Relaxed surfaces of MgCO3 (R-3c)

Miller indices refer to the conventional cell with roughly a = 4.6 Å, c = 14.9 Å. A slab's termination, or an adsorbate's site, needn't be the most stable one. Unless it was free, the lattice is the bulk crystal's, which may come from another functional.

A (10-14) slab (8 C, 8 Mg and 24 O atoms), relaxed in r2SCAN+rVV10:
40
Lattice="4.6172 0 0 0 7.2679 0 0 0 23.9848" pbc="T T F"
O 0.712 3.063 7.155
O 3.905 6.697 7.155
C 4.577 0.249 7.828
O 1.262 0.259 7.782
C 0.04 3.883 7.828
O 3.355 3.893 7.782
Mg 2.272 2.093 7.997
Mg 2.345 5.727 7.997
O 3.984 1.112 8.614
O 0.634 4.745 8.614
O 1.653 2.394 9.912
O 2.964 6.028 9.912
Mg 4.598 1.381 10.599
O 3.591 3.212 10.619
Mg 0.019 5.015 10.599
O 1.026 6.846 10.619
C 2.308 3.217 10.652
C 2.309 6.851 10.652
O 2.939 0.405 11.405
O 1.678 4.039 11.405
O 0.63 1.697 12.58
O 3.987 5.331 12.58
C 0.001 2.519 13.333
C 4.617 6.153 13.333
Mg 2.289 0.721 13.386
O 3.335 2.524 13.366
Mg 2.328 4.355 13.386
O 1.282 6.157 13.366
O 0.656 3.342 14.072
O 3.961 6.976 14.072
O 1.675 0.99 15.371
O 2.942 4.624 15.371
Mg 4.581 0.009 15.987
Mg 0.036 3.643 15.987
O 3.571 1.843 16.203
C 2.269 1.853 16.156
O 1.047 5.477 16.203
C 2.348 5.487 16.156
O 1.597 2.673 16.83
O 3.021 6.307 16.83

A (10-14) slab (12 C, 12 Mg and 36 O atoms), relaxed in r2SCAN+rVV10 with the first 20 atoms held:
60
Lattice="4.6172 0 0 0 7.2679 0 0 0 29.4198" pbc="T T F"
O 0.642 1.702 12.595
O 3.975 5.335 12.595
Mg 2.309 0.701 13.351
C 0 2.518 13.351
O 3.333 2.518 13.351
Mg 2.309 4.335 13.351
C 0 6.152 13.351
O 1.285 6.152 13.351
O 0.642 3.334 14.107
O 3.975 6.968 14.107
O 1.666 1.001 15.313
O 2.951 4.635 15.313
Mg 0 0 16.069
C 2.309 1.817 16.069
O 3.593 1.817 16.069
Mg 0 3.634 16.069
O 1.024 5.451 16.069
C 2.309 5.451 16.069
O 1.666 2.633 16.825
O 2.951 6.267 16.825
O 0.713 3.061 7.155
O 3.904 6.695 7.155
C 4.578 0.245 7.828
O 1.262 0.253 7.779
C 0.039 3.879 7.828
O 3.355 3.887 7.779
Mg 2.274 2.086 7.991
Mg 2.343 5.72 7.991
O 3.986 1.108 8.615
O 0.631 4.742 8.615
O 1.655 2.386 9.906
O 2.962 6.02 9.906
Mg 4.603 1.385 10.605
C 2.307 3.213 10.642
O 3.589 3.214 10.614
Mg 0.014 5.019 10.605
O 1.028 6.848 10.614
C 2.31 6.847 10.642
O 2.946 0.401 11.392
O 1.671 4.035 11.392
O 0.637 0.299 18.028
O 3.98 3.933 18.028
C 0.002 1.121 18.778
O 3.337 1.12 18.806
Mg 2.323 2.949 18.815
O 1.281 4.754 18.806
C 4.615 4.755 18.778
Mg 2.294 6.583 18.815
O 0.653 1.948 19.514
O 3.964 5.582 19.514
O 2.94 3.227 20.805
O 1.678 6.861 20.805
Mg 0.034 2.249 21.429
Mg 4.583 5.883 21.429
O 3.571 0.447 21.641
C 2.269 0.455 21.591
O 1.046 4.081 21.641
C 2.348 4.089 21.591
O 1.595 1.274 22.265
O 3.022 4.908 22.265
